Relaxed structures from a DFT study of these cases:
- a 2-atom Ni cluster on bare GaN(10-10)
- a single Ni adatom on bare GaN(10-10)
- a 3-atom Ni cluster on bare GaN(10-10)
- a 4-atom Ni cluster on bare GaN(10-10)
- a 5-atom Ni cluster on bare GaN(10-10)
- a 6-atom Ni cluster on bare GaN(10-10)

They can include metastable forms and reference structures, such as a clean host or a free molecule. Learned potentials proposed many of the starting structures, and made any amorphous part.

A slab (Ga48N48Ni3, net moment 2 μB), relaxed in r2SCAN+rVV10 with the first 48 atoms held:
99
Lattice="10.8451 0 0 -4.9375 9.0948 0 0 0 27.6" pbc="T T F"
N 8.517 0.959 2
N 0.464 2.475 2
N 3.256 3.991 2
N 6.048 5.507 2
N -2.005 7.022 2
N 0.787 8.538 2
Ga 1.319 0.9 2.248
Ga 4.111 2.416 2.248
Ga 6.903 3.932 2.248
Ga -1.15 5.448 2.248
Ga 1.642 6.964 2.248
Ga 4.434 8.479 2.248
Ga 6.825 0.746 2.797
Ga -1.228 2.262 2.797
Ga 1.564 3.778 2.797
Ga 4.356 5.293 2.797
Ga -3.697 6.809 2.797
Ga -0.904 8.325 2.797
N 3.105 0.939 2.882
N 5.898 2.455 2.882
N -2.156 3.97 2.882
N 0.637 5.486 2.882
N 3.429 7.002 2.882
N -4.624 8.518 2.882
N 7.118 0.207 4.729
N -0.935 1.723 4.729
N 1.857 3.238 4.729
N 4.649 4.754 4.729
N -3.404 6.27 4.729
N -0.612 7.786 4.729
Ga -0.011 0.02 4.779
Ga 2.781 1.536 4.779
Ga 5.573 3.052 4.779
Ga -2.48 4.567 4.779
Ga 0.312 6.083 4.779
Ga 3.105 7.599 4.779
N 1.699 0.199 5.649
Ga 8.215 1.514 5.622
N 4.491 1.715 5.649
Ga 0.162 3.03 5.622
N 7.284 3.231 5.649
Ga 2.955 4.546 5.622
N -0.77 4.747 5.649
Ga 5.747 6.062 5.622
N 2.023 6.263 5.649
Ga -2.306 7.578 5.622
N 4.815 7.778 5.649
Ga 0.486 9.093 5.622
Ga 1.395 0.758 7.508
N 8.523 0.958 7.48
Ga 4.184 2.277 7.506
N 0.472 2.479 7.485
Ga 6.98 3.795 7.506
N 3.257 3.993 7.476
Ga -1.072 5.306 7.509
N 6.046 5.507 7.477
Ga 1.717 6.818 7.501
N -2.013 7.018 7.485
Ga 4.516 8.337 7.501
N 0.785 8.533 7.48
Ga 6.805 0.783 8.336
Ga -1.24 2.3 8.348
Ga -0.93 8.356 8.347
N 3.088 0.965 8.402
N 5.885 2.478 8.388
Ga 1.567 3.811 8.374
N -2.168 3.999 8.402
Ga 4.346 5.313 8.376
N 0.628 5.514 8.411
Ga 7.119 6.826 8.374
N 3.416 7.025 8.393
N 6.202 8.54 8.411
N 7.131 0.184 10.231
N -0.913 1.701 10.245
N 4.668 4.72 10.212
N -0.606 7.756 10.246
Ga 0.031 0.003 10.316
Ga 2.798 1.503 10.336
Ga 5.591 3.019 10.314
N 1.882 3.217 10.256
Ga -2.461 4.535 10.336
Ga 0.305 6.039 10.316
N 7.446 6.237 10.256
Ga 3.119 7.573 10.261
Ga 5.345 0.137 10.87
Ga 8.143 1.657 10.87
Ga 0.1 3.174 10.886
Ga -2.392 7.708 10.886
N 1.704 0.197 11.146
N 4.496 1.713 11.123
N 7.282 3.226 11.122
Ga 2.962 4.584 11.073
N -0.77 4.742 11.146
Ga 5.712 6.077 11.074
N 2.007 6.278 11.105
N 4.81 7.801 11.105
Ni 2.674 6.038 12.839
Ni 4.648 7.109 12.84
Ni 4.105 5.755 14.568

A slab (Ga48N48Ni3, net moment 2 μB), relaxed in PBEsol with the first 48 atoms held:
99
Lattice="10.8451 0 0 -4.9375 9.0948 0 0 0 27.6" pbc="T T F"
N 8.517 0.959 2
N 0.464 2.475 2
N 3.256 3.991 2
N 6.048 5.507 2
N -2.005 7.022 2
N 0.787 8.538 2
Ga 1.319 0.9 2.248
Ga 4.111 2.416 2.248
Ga 6.903 3.932 2.248
Ga -1.15 5.448 2.248
Ga 1.642 6.964 2.248
Ga 4.434 8.479 2.248
Ga 6.825 0.746 2.797
Ga -1.228 2.262 2.797
Ga 1.564 3.778 2.797
Ga 4.356 5.293 2.797
Ga -3.697 6.809 2.797
Ga -0.904 8.325 2.797
N 3.105 0.939 2.882
N 5.898 2.455 2.882
N -2.156 3.97 2.882
N 0.637 5.486 2.882
N 3.429 7.002 2.882
N -4.624 8.518 2.882
N 7.118 0.207 4.729
N -0.935 1.723 4.729
N 1.857 3.238 4.729
N 4.649 4.754 4.729
N -3.404 6.27 4.729
N -0.612 7.786 4.729
Ga -0.011 0.02 4.779
Ga 2.781 1.536 4.779
Ga 5.573 3.052 4.779
Ga -2.48 4.567 4.779
Ga 0.312 6.083 4.779
Ga 3.105 7.599 4.779
N 1.699 0.199 5.649
Ga 8.215 1.514 5.622
N 4.491 1.715 5.649
Ga 0.162 3.03 5.622
N 7.284 3.231 5.649
Ga 2.955 4.546 5.622
N -0.77 4.747 5.649
Ga 5.747 6.062 5.622
N 2.023 6.263 5.649
Ga -2.306 7.578 5.622
N 4.815 7.778 5.649
Ga 0.486 9.093 5.622
Ga 1.396 0.755 7.519
N 8.524 0.961 7.485
Ga 4.18 2.28 7.499
N 0.475 2.481 7.497
Ga 6.98 3.8 7.499
N 3.252 3.988 7.462
Ga -1.071 5.304 7.519
N 6.053 5.508 7.462
Ga 1.714 6.816 7.511
N -2.017 7.016 7.497
Ga 4.519 8.338 7.511
N 0.781 8.533 7.486
Ga 4.324 5.352 8.334
Ga 6.825 0.746 8.355
N 3.106 0.964 8.425
Ga -1.231 2.283 8.367
N 5.9 2.45 8.392
Ga 1.573 3.823 8.396
N 8.668 3.982 8.425
N 0.62 5.515 8.424
Ga 7.105 6.826 8.398
N 3.401 7.053 8.395
Ga -0.921 8.34 8.366
N -4.639 8.547 8.424
N 4.654 4.742 10.095
Ga 5.564 3.07 10.213
N 7.135 0.175 10.281
Ga 2.739 1.5 10.317
N 9.92 1.684 10.282
N 1.884 3.228 10.276
Ga -2.427 4.584 10.317
N 7.436 6.241 10.276
N -0.586 7.757 10.281
Ga 0.382 6.031 10.37
Ga 3.156 7.505 10.35
Ga 5.903 9.026 10.371
Ga 5.363 0.11 10.929
Ga 8.155 1.626 10.932
Ga 0.102 3.172 10.891
Ga -2.394 7.705 10.891
N 1.696 0.193 11.169
N 4.475 1.726 11.188
N 7.284 3.251 11.19
Ga 3.005 4.607 11.16
N -0.762 4.745 11.169
Ga 5.668 6.047 11.169
N 2.059 6.226 11.172
N 4.827 7.724 11.172
Ni 4.324 2.997 12.548
Ni 6.29 4.08 12.536
Ni 4.387 5.188 13.148

A slab (Ga48N48Ni3, net moment 2 μB), relaxed in rev-vdW-DF2 with the first 48 atoms held:
99
Lattice="10.8451 0 0 -4.9375 9.0948 0 0 0 27.6" pbc="T T F"
N 8.517 0.959 2
N 0.464 2.475 2
N 3.256 3.991 2
N 6.048 5.507 2
N -2.005 7.022 2
N 0.787 8.538 2
Ga 1.319 0.9 2.248
Ga 4.111 2.416 2.248
Ga 6.903 3.932 2.248
Ga -1.15 5.448 2.248
Ga 1.642 6.964 2.248
Ga 4.434 8.479 2.248
Ga 6.825 0.746 2.797
Ga -1.228 2.262 2.797
Ga 1.564 3.778 2.797
Ga 4.356 5.293 2.797
Ga -3.697 6.809 2.797
Ga -0.904 8.325 2.797
N 3.105 0.939 2.882
N 5.898 2.455 2.882
N -2.156 3.97 2.882
N 0.637 5.486 2.882
N 3.429 7.002 2.882
N -4.624 8.518 2.882
N 7.118 0.207 4.729
N -0.935 1.723 4.729
N 1.857 3.238 4.729
N 4.649 4.754 4.729
N -3.404 6.27 4.729
N -0.612 7.786 4.729
Ga -0.011 0.02 4.779
Ga 2.781 1.536 4.779
Ga 5.573 3.052 4.779
Ga -2.48 4.567 4.779
Ga 0.312 6.083 4.779
Ga 3.105 7.599 4.779
N 1.699 0.199 5.649
Ga 8.215 1.514 5.622
N 4.491 1.715 5.649
Ga 0.162 3.03 5.622
N 7.284 3.231 5.649
Ga 2.955 4.546 5.622
N -0.77 4.747 5.649
Ga 5.747 6.062 5.622
N 2.023 6.263 5.649
Ga -2.306 7.578 5.622
N 4.815 7.778 5.649
Ga 0.486 9.093 5.622
Ga 1.397 0.752 7.537
N 8.525 0.961 7.499
Ga 4.18 2.277 7.516
N 0.475 2.482 7.511
Ga 6.982 3.798 7.516
N 3.252 3.99 7.48
Ga -1.069 5.301 7.537
N 6.05 5.509 7.48
Ga 1.718 6.811 7.53
N -2.018 7.017 7.511
Ga 4.521 8.333 7.53
N 0.781 8.533 7.5
Ga 6.827 0.743 8.387
Ga -1.23 2.28 8.4
N 5.9 2.451 8.422
Ga 1.574 3.819 8.43
Ga 4.329 5.344 8.38
Ga 7.108 6.823 8.431
N 3.402 7.051 8.435
Ga -0.919 8.337 8.399
N 3.106 0.965 8.462
N 8.667 3.983 8.462
N 0.619 5.515 8.46
N -4.639 8.548 8.461
N 4.654 4.74 10.162
N 7.136 0.177 10.322
N 9.921 1.686 10.325
Ga 5.57 3.06 10.256
N 1.886 3.23 10.324
N 7.433 6.241 10.323
N -0.589 7.758 10.325
Ga 2.746 1.498 10.367
Ga -2.429 4.577 10.368
Ga 0.378 6.029 10.421
Ga 3.156 7.506 10.401
Ga 5.906 9.027 10.424
Ga 5.372 0.097 11.015
Ga 8.163 1.613 11.021
Ga 0.109 3.164 10.98
Ga -2.391 7.696 10.98
N 1.699 0.198 11.245
Ga 3.001 4.606 11.241
N -0.768 4.746 11.244
N 2.052 6.234 11.243
N 4.825 7.732 11.244
N 4.483 1.73 11.255
N 7.276 3.247 11.258
Ga 5.672 6.047 11.252
Ni 4.318 2.967 12.672
Ni 6.314 4.077 12.654
Ni 4.377 5.179 13.28

A slab (Ga48N48Ni3, net moment 2 μB), relaxed in PBEsol with the first 48 atoms held:
99
Lattice="10.8451 0 0 -4.9375 9.0948 0 0 0 27.6" pbc="T T F"
N 8.517 0.959 2
N 0.464 2.475 2
N 3.256 3.991 2
N 6.048 5.507 2
N -2.005 7.022 2
N 0.787 8.538 2
Ga 1.319 0.9 2.248
Ga 4.111 2.416 2.248
Ga 6.903 3.932 2.248
Ga -1.15 5.448 2.248
Ga 1.642 6.964 2.248
Ga 4.434 8.479 2.248
Ga 6.825 0.746 2.797
Ga -1.228 2.262 2.797
Ga 1.564 3.778 2.797
Ga 4.356 5.293 2.797
Ga -3.697 6.809 2.797
Ga -0.904 8.325 2.797
N 3.105 0.939 2.882
N 5.898 2.455 2.882
N -2.156 3.97 2.882
N 0.637 5.486 2.882
N 3.429 7.002 2.882
N -4.624 8.518 2.882
N 7.118 0.207 4.729
N -0.935 1.723 4.729
N 1.857 3.238 4.729
N 4.649 4.754 4.729
N -3.404 6.27 4.729
N -0.612 7.786 4.729
Ga -0.011 0.02 4.779
Ga 2.781 1.536 4.779
Ga 5.573 3.052 4.779
Ga -2.48 4.567 4.779
Ga 0.312 6.083 4.779
Ga 3.105 7.599 4.779
N 1.699 0.199 5.649
Ga 8.215 1.514 5.622
N 4.491 1.715 5.649
Ga 0.162 3.03 5.622
N 7.284 3.231 5.649
Ga 2.955 4.546 5.622
N -0.77 4.747 5.649
Ga 5.747 6.062 5.622
N 2.023 6.263 5.649
Ga -2.306 7.578 5.622
N 4.815 7.778 5.649
Ga 0.486 9.093 5.622
Ga 1.392 0.76 7.51
N 8.525 0.964 7.489
Ga 4.188 2.278 7.51
N 0.465 2.477 7.48
Ga 6.981 3.79 7.513
N 3.253 3.991 7.48
Ga -1.075 5.303 7.506
N 6.04 5.503 7.489
Ga 1.722 6.822 7.506
N -2.007 7.018 7.483
Ga 4.511 8.337 7.512
N 0.792 8.538 7.483
Ga -0.924 8.361 8.347
Ga 6.813 0.783 8.356
N 3.092 0.963 8.397
Ga -1.225 2.296 8.383
N 5.883 2.484 8.411
Ga 1.552 3.798 8.381
N -2.164 3.999 8.42
Ga 4.327 5.31 8.381
N 0.624 5.51 8.404
Ga 7.124 6.84 8.357
N 3.41 7.025 8.419
N 6.204 8.545 8.411
N 1.876 3.204 10.221
N -0.599 7.762 10.244
N 7.139 0.185 10.258
Ga 2.799 1.501 10.323
N -0.909 1.702 10.268
Ga 5.592 3.019 10.345
Ga 8.356 4.524 10.329
N 4.652 4.722 10.269
Ga 0.323 6.055 10.28
N 7.446 6.24 10.257
Ga 3.148 7.584 10.325
Ga 5.914 9.082 10.345
Ga 5.346 0.148 10.876
Ga 8.15 1.665 10.892
Ga 5.657 6.2 10.892
Ga -2.389 7.722 10.877
N 1.7 0.204 11.144
N 4.486 1.718 11.144
Ga 0.169 3.074 11.082
Ga 2.914 4.564 11.07
N -0.794 4.769 11.138
N 2.017 6.293 11.135
N 7.278 3.232 11.166
N 4.816 7.784 11.167
Ni -0.097 4.505 12.849
Ni 1.866 5.586 12.852
Ni 1.426 4.154 14.454

A slab (Ga48N48Ni3, net moment 2 μB), relaxed in rev-vdW-DF2 with the first 48 atoms held:
99
Lattice="10.8451 0 0 -4.9375 9.0948 0 0 0 27.6" pbc="T T F"
N 8.517 0.959 2
N 0.464 2.475 2
N 3.256 3.991 2
N 6.048 5.507 2
N -2.005 7.022 2
N 0.787 8.538 2
Ga 1.319 0.9 2.248
Ga 4.111 2.416 2.248
Ga 6.903 3.932 2.248
Ga -1.15 5.448 2.248
Ga 1.642 6.964 2.248
Ga 4.434 8.479 2.248
Ga 6.825 0.746 2.797
Ga -1.228 2.262 2.797
Ga 1.564 3.778 2.797
Ga 4.356 5.293 2.797
Ga -3.697 6.809 2.797
Ga -0.904 8.325 2.797
N 3.105 0.939 2.882
N 5.898 2.455 2.882
N -2.156 3.97 2.882
N 0.637 5.486 2.882
N 3.429 7.002 2.882
N -4.624 8.518 2.882
N 7.118 0.207 4.729
N -0.935 1.723 4.729
N 1.857 3.238 4.729
N 4.649 4.754 4.729
N -3.404 6.27 4.729
N -0.612 7.786 4.729
Ga -0.011 0.02 4.779
Ga 2.781 1.536 4.779
Ga 5.573 3.052 4.779
Ga -2.48 4.567 4.779
Ga 0.312 6.083 4.779
Ga 3.105 7.599 4.779
N 1.699 0.199 5.649
Ga 8.215 1.514 5.622
N 4.491 1.715 5.649
Ga 0.162 3.03 5.622
N 7.284 3.231 5.649
Ga 2.955 4.546 5.622
N -0.77 4.747 5.649
Ga 5.747 6.062 5.622
N 2.023 6.263 5.649
Ga -2.306 7.578 5.622
N 4.815 7.778 5.649
Ga 0.486 9.093 5.622
Ga 1.394 0.756 7.529
N 8.524 0.965 7.503
Ga 4.19 2.275 7.529
N 0.464 2.477 7.495
Ga 6.984 3.787 7.532
N 3.253 3.991 7.495
Ga -1.074 5.299 7.524
N 6.041 5.503 7.503
Ga 1.725 6.818 7.524
N -2.007 7.018 7.498
Ga 4.512 8.334 7.532
N 0.792 8.538 7.498
Ga 6.815 0.778 8.391
N 3.092 0.963 8.435
Ga -1.224 2.29 8.418
N 5.884 2.484 8.449
Ga 1.555 3.792 8.415
Ga 4.332 5.306 8.414
N 0.624 5.508 8.439
Ga 7.127 6.835 8.391
Ga -0.922 8.357 8.381
N 6.203 8.544 8.45
N -2.164 3.999 8.46
N 3.41 7.024 8.458
N 7.139 0.183 10.305
N -0.908 1.703 10.314
N 1.874 3.207 10.271
N 4.652 4.723 10.315
Ga 0.325 6.05 10.325
N 7.447 6.24 10.303
N -0.598 7.763 10.29
Ga 2.8 1.499 10.376
Ga 5.597 3.016 10.399
Ga 8.364 4.522 10.385
Ga 3.146 7.576 10.38
Ga 5.914 9.078 10.4
Ga 5.351 0.139 10.967
Ga 8.156 1.654 10.981
Ga 5.663 6.191 10.982
Ga -2.383 7.712 10.967
Ga 2.921 4.557 11.145
N 1.699 0.205 11.218
N 4.485 1.72 11.219
Ga 0.171 3.065 11.166
N 7.281 3.233 11.242
N -0.788 4.771 11.212
N 2.012 6.287 11.208
N 4.812 7.783 11.244
Ni -0.11 4.495 12.958
Ni 1.867 5.596 12.953
Ni 1.434 4.186 14.609

A slab (Ga48N48Ni4, net moment 2 μB), relaxed in r2SCAN+rVV10 with the first 48 atoms held:
100
Lattice="10.8451 0 0 -4.9375 9.0948 0 0 0 27.6" pbc="T T F"
N 8.517 0.959 2
N 0.464 2.475 2
N 3.256 3.991 2
N 6.048 5.507 2
N -2.005 7.022 2
N 0.787 8.538 2
Ga 1.319 0.9 2.248
Ga 4.111 2.416 2.248
Ga 6.903 3.932 2.248
Ga -1.15 5.448 2.248
Ga 1.642 6.964 2.248
Ga 4.434 8.479 2.248
Ga 6.825 0.746 2.797
Ga -1.228 2.262 2.797
Ga 1.564 3.778 2.797
Ga 4.356 5.293 2.797
Ga -3.697 6.809 2.797
Ga -0.904 8.325 2.797
N 3.105 0.939 2.882
N 5.898 2.455 2.882
N -2.156 3.97 2.882
N 0.637 5.486 2.882
N 3.429 7.002 2.882
N -4.624 8.518 2.882
N 7.118 0.207 4.729
N -0.935 1.723 4.729
N 1.857 3.238 4.729
N 4.649 4.754 4.729
N -3.404 6.27 4.729
N -0.612 7.786 4.729
Ga -0.011 0.02 4.779
Ga 2.781 1.536 4.779
Ga 5.573 3.052 4.779
Ga -2.48 4.567 4.779
Ga 0.312 6.083 4.779
Ga 3.105 7.599 4.779
N 1.699 0.199 5.649
Ga 8.215 1.514 5.622
N 4.491 1.715 5.649
Ga 0.162 3.03 5.622
N 7.284 3.231 5.649
Ga 2.955 4.546 5.622
N -0.77 4.747 5.649
Ga 5.747 6.062 5.622
N 2.023 6.263 5.649
Ga -2.306 7.578 5.622
N 4.815 7.778 5.649
Ga 0.486 9.093 5.622
Ga 1.405 0.761 7.53
N 8.526 0.964 7.458
Ga 4.162 2.265 7.482
N 0.448 2.469 7.5
Ga 7.002 3.806 7.482
N 3.244 3.986 7.478
Ga -1.08 5.299 7.53
N 6.059 5.514 7.478
Ga 1.701 6.827 7.497
N -1.992 7.032 7.5
Ga 4.517 8.355 7.497
N 0.778 8.533 7.458
Ga 6.814 0.767 8.344
N 5.884 2.478 8.3
Ga 4.338 5.329 8.314
Ga 9.57 2.268 8.416
Ga 1.541 3.794 8.366
N 0.628 5.51 8.427
Ga -3.698 6.838 8.367
N 3.419 7.019 8.376
Ga -0.884 8.368 8.416
N 6.205 8.538 8.428
N 3.106 0.978 8.45
N 8.655 3.991 8.45
N 7.117 0.208 10.11
Ga 5.604 2.994 10.107
N 4.662 4.73 10.194
Ga 3.09 7.626 10.22
Ga 0.034 0.038 10.331
N 9.885 1.7 10.289
N 1.881 3.204 10.28
Ga 0.273 6.055 10.331
N 7.457 6.232 10.28
N -0.579 7.794 10.289
Ga 2.856 1.499 10.397
Ga 8.354 4.484 10.397
Ga 0.075 3.148 10.901
Ga 2.911 4.648 10.909
Ga 5.686 6.155 10.909
Ga -2.356 7.716 10.901
N 2.025 6.246 11.149
N 4.826 7.767 11.149
N 1.72 0.199 11.164
N 4.587 1.744 11.182
N 7.206 3.165 11.181
N -0.781 4.729 11.162
Ga 5.535 0.014 11.298
Ga 8.143 1.43 11.298
Ni 5.829 2.577 12.459
Ni 1.873 7.479 12.593
Ni 3.876 8.567 12.593
Ni 6.898 0.611 13.28

A slab (Ga48N48Ni4, net moment 2 μB), relaxed in r2SCAN+rVV10 with the first 48 atoms held:
100
Lattice="10.8451 0 0 -4.9375 9.0948 0 0 0 27.6" pbc="T T F"
N 8.517 0.959 2
N 0.464 2.475 2
N 3.256 3.991 2
N 6.048 5.507 2
N -2.005 7.022 2
N 0.787 8.538 2
Ga 1.319 0.9 2.248
Ga 4.111 2.416 2.248
Ga 6.903 3.932 2.248
Ga -1.15 5.448 2.248
Ga 1.642 6.964 2.248
Ga 4.434 8.479 2.248
Ga 6.825 0.746 2.797
Ga -1.228 2.262 2.797
Ga 1.564 3.778 2.797
Ga 4.356 5.293 2.797
Ga -3.697 6.809 2.797
Ga -0.904 8.325 2.797
N 3.105 0.939 2.882
N 5.898 2.455 2.882
N -2.156 3.97 2.882
N 0.637 5.486 2.882
N 3.429 7.002 2.882
N -4.624 8.518 2.882
N 7.118 0.207 4.729
N -0.935 1.723 4.729
N 1.857 3.238 4.729
N 4.649 4.754 4.729
N -3.404 6.27 4.729
N -0.612 7.786 4.729
Ga -0.011 0.02 4.779
Ga 2.781 1.536 4.779
Ga 5.573 3.052 4.779
Ga -2.48 4.567 4.779
Ga 0.312 6.083 4.779
Ga 3.105 7.599 4.779
N 1.699 0.199 5.649
Ga 8.215 1.514 5.622
N 4.491 1.715 5.649
Ga 0.162 3.03 5.622
N 7.284 3.231 5.649
Ga 2.955 4.546 5.622
N -0.77 4.747 5.649
Ga 5.747 6.062 5.622
N 2.023 6.263 5.649
Ga -2.306 7.578 5.622
N 4.815 7.778 5.649
Ga 0.486 9.093 5.622
Ga 1.396 0.759 7.51
N 8.514 0.961 7.476
Ga 4.186 2.27 7.503
N 0.456 2.473 7.486
Ga 6.985 3.79 7.503
N 3.254 3.984 7.48
Ga -1.074 5.306 7.51
N 6.055 5.504 7.48
Ga 1.713 6.824 7.503
N -1.999 7.027 7.486
Ga 4.513 8.344 7.503
N 0.787 8.541 7.476
Ga 4.341 5.322 8.337
Ga 6.811 0.773 8.371
N 3.095 0.968 8.413
Ga 9.588 2.28 8.376
N 5.883 2.481 8.397
Ga 1.541 3.809 8.35
N 8.67 3.995 8.413
N 0.621 5.514 8.406
Ga -3.71 6.847 8.35
N 3.42 7.018 8.376
Ga -0.904 8.36 8.376
N -4.64 8.546 8.407
N 7.14 0.168 10.194
N 4.662 4.731 10.24
Ga 2.778 1.496 10.321
N -0.92 1.7 10.251
Ga 5.592 3.017 10.276
N 1.867 3.217 10.252
Ga -2.445 4.55 10.32
Ga 0.326 6.056 10.34
N -3.392 6.251 10.252
Ga 3.123 7.564 10.276
N -0.601 7.761 10.251
Ga -4.933 9.089 10.341
Ga 0.08 3.17 10.888
Ga 2.877 4.694 10.88
Ga 5.667 6.208 10.88
Ga -2.377 7.724 10.888
Ga 5.416 0.013 11.097
N 1.695 0.2 11.148
Ga 8.209 1.53 11.097
N 4.477 1.721 11.115
N 7.286 3.246 11.113
N -0.768 4.75 11.148
N 2.029 6.278 11.132
N 4.797 7.781 11.133
Ni 7.125 0.195 12.782
Ni 5.131 1.509 12.886
Ni 7.11 2.588 12.886
Ni 6.546 1.267 14.656

A slab (Ga48N48Ni4), relaxed in r2SCAN+rVV10 with the first 48 atoms held:
100
Lattice="10.8451 0 0 -4.9375 9.0948 0 0 0 27.6" pbc="T T F"
N 8.517 0.959 2
N 0.464 2.475 2
N 3.256 3.991 2
N 6.048 5.507 2
N -2.005 7.022 2
N 0.787 8.538 2
Ga 1.319 0.9 2.248
Ga 4.111 2.416 2.248
Ga 6.903 3.932 2.248
Ga -1.15 5.448 2.248
Ga 1.642 6.964 2.248
Ga 4.434 8.479 2.248
Ga 6.825 0.746 2.797
Ga -1.228 2.262 2.797
Ga 1.564 3.778 2.797
Ga 4.356 5.293 2.797
Ga -3.697 6.809 2.797
Ga -0.904 8.325 2.797
N 3.105 0.939 2.882
N 5.898 2.455 2.882
N -2.156 3.97 2.882
N 0.637 5.486 2.882
N 3.429 7.002 2.882
N -4.624 8.518 2.882
N 7.118 0.207 4.729
N -0.935 1.723 4.729
N 1.857 3.238 4.729
N 4.649 4.754 4.729
N -3.404 6.27 4.729
N -0.612 7.786 4.729
Ga -0.011 0.02 4.779
Ga 2.781 1.536 4.779
Ga 5.573 3.052 4.779
Ga -2.48 4.567 4.779
Ga 0.312 6.083 4.779
Ga 3.105 7.599 4.779
N 1.699 0.199 5.649
Ga 8.215 1.514 5.622
N 4.491 1.715 5.649
Ga 0.162 3.03 5.622
N 7.284 3.231 5.649
Ga 2.955 4.546 5.622
N -0.77 4.747 5.649
Ga 5.747 6.062 5.622
N 2.023 6.263 5.649
Ga -2.306 7.578 5.622
N 4.815 7.778 5.649
Ga 0.486 9.093 5.622
Ga 1.405 0.761 7.529
N 8.526 0.963 7.458
Ga 4.163 2.265 7.482
N 0.449 2.469 7.498
Ga 7.001 3.805 7.482
N 3.244 3.985 7.478
Ga -1.08 5.299 7.529
N 6.059 5.513 7.478
Ga 1.701 6.827 7.497
N -1.992 7.032 7.498
Ga 4.517 8.355 7.497
N 0.779 8.533 7.458
Ga 6.814 0.767 8.346
N 5.885 2.478 8.297
Ga 4.338 5.328 8.314
N 3.106 0.979 8.449
Ga 9.57 2.27 8.412
Ga 1.54 3.794 8.364
N 8.656 3.991 8.449
N 0.628 5.509 8.425
Ga -3.698 6.838 8.365
N 3.419 7.019 8.375
Ga -0.886 8.369 8.412
N 6.206 8.537 8.425
N 7.118 0.205 10.114
Ga 5.607 2.99 10.108
N 4.664 4.727 10.196
Ga 3.09 7.626 10.22
Ga 0.036 0.04 10.326
N 9.887 1.7 10.283
N 1.882 3.205 10.277
Ga 0.27 6.055 10.326
N 7.456 6.231 10.277
N -0.581 7.793 10.283
Ga 2.862 1.5 10.397
Ga 8.352 4.481 10.397
Ga 0.074 3.147 10.897
Ga 2.909 4.649 10.905
Ga 5.685 6.156 10.905
Ga -2.357 7.715 10.897
N 2.023 6.249 11.143
N 4.826 7.77 11.143
N 1.721 0.2 11.16
N 4.593 1.745 11.178
N 7.204 3.162 11.179
N -0.782 4.729 11.16
Ga 5.532 0.007 11.296
Ga 8.149 1.428 11.296
Ni 5.84 2.56 12.484
Ni 1.872 7.453 12.608
Ni 3.898 8.553 12.608
Ni 6.901 0.606 13.27

A slab (Ga48N48Ni4, net moment 2 μB), relaxed in r2SCAN+rVV10 with the first 48 atoms held:
100
Lattice="10.8451 0 0 -4.9375 9.0948 0 0 0 27.6" pbc="T T F"
N 8.517 0.959 2
N 0.464 2.475 2
N 3.256 3.991 2
N 6.048 5.507 2
N -2.005 7.022 2
N 0.787 8.538 2
Ga 1.319 0.9 2.248
Ga 4.111 2.416 2.248
Ga 6.903 3.932 2.248
Ga -1.15 5.448 2.248
Ga 1.642 6.964 2.248
Ga 4.434 8.479 2.248
Ga 6.825 0.746 2.797
Ga -1.228 2.262 2.797
Ga 1.564 3.778 2.797
Ga 4.356 5.293 2.797
Ga -3.697 6.809 2.797
Ga -0.904 8.325 2.797
N 3.105 0.939 2.882
N 5.898 2.455 2.882
N -2.156 3.97 2.882
N 0.637 5.486 2.882
N 3.429 7.002 2.882
N -4.624 8.518 2.882
N 7.118 0.207 4.729
N -0.935 1.723 4.729
N 1.857 3.238 4.729
N 4.649 4.754 4.729
N -3.404 6.27 4.729
N -0.612 7.786 4.729
Ga -0.011 0.02 4.779
Ga 2.781 1.536 4.779
Ga 5.573 3.052 4.779
Ga -2.48 4.567 4.779
Ga 0.312 6.083 4.779
Ga 3.105 7.599 4.779
N 1.699 0.199 5.649
Ga 8.215 1.514 5.622
N 4.491 1.715 5.649
Ga 0.162 3.03 5.622
N 7.284 3.231 5.649
Ga 2.955 4.546 5.622
N -0.77 4.747 5.649
Ga 5.747 6.062 5.622
N 2.023 6.263 5.649
Ga -2.306 7.578 5.622
N 4.815 7.778 5.649
Ga 0.486 9.093 5.622
Ga 1.395 0.759 7.51
N 8.514 0.96 7.476
Ga 4.186 2.27 7.503
N 0.457 2.473 7.484
Ga 6.985 3.789 7.503
N 3.255 3.984 7.479
Ga -1.074 5.307 7.51
N 6.055 5.504 7.479
Ga 1.713 6.824 7.503
N -1.999 7.027 7.484
Ga 4.513 8.344 7.503
N 0.788 8.541 7.476
Ga 1.541 3.809 8.348
Ga 4.341 5.321 8.336
Ga -3.711 6.846 8.348
Ga 6.81 0.772 8.372
N 3.095 0.967 8.412
Ga 9.588 2.281 8.372
N 5.884 2.48 8.398
N 8.671 3.995 8.412
N 0.622 5.513 8.406
N 3.421 7.017 8.376
Ga -0.905 8.36 8.372
N -4.639 8.545 8.406
N 7.139 0.166 10.199
N -0.919 1.701 10.245
N 1.867 3.218 10.249
N 4.662 4.73 10.237
N -3.393 6.25 10.249
N -0.603 7.76 10.245
Ga 2.777 1.498 10.319
Ga 5.592 3.017 10.277
Ga -2.446 4.55 10.319
Ga 0.325 6.055 10.339
Ga 3.124 7.563 10.276
Ga -4.932 9.089 10.339
Ga 0.079 3.17 10.882
Ga 2.876 4.693 10.876
Ga 5.665 6.207 10.876
Ga -2.379 7.723 10.882
Ga 5.405 0.012 11.09
N 1.697 0.2 11.147
Ga 8.213 1.536 11.091
N 4.475 1.723 11.116
N 7.286 3.249 11.116
N -0.769 4.749 11.147
N 2.028 6.277 11.13
N 4.8 7.782 11.13
Ni 7.131 0.18 12.735
Ni 5.134 1.499 12.886
Ni 7.117 2.574 12.886
Ni 6.57 1.216 14.635
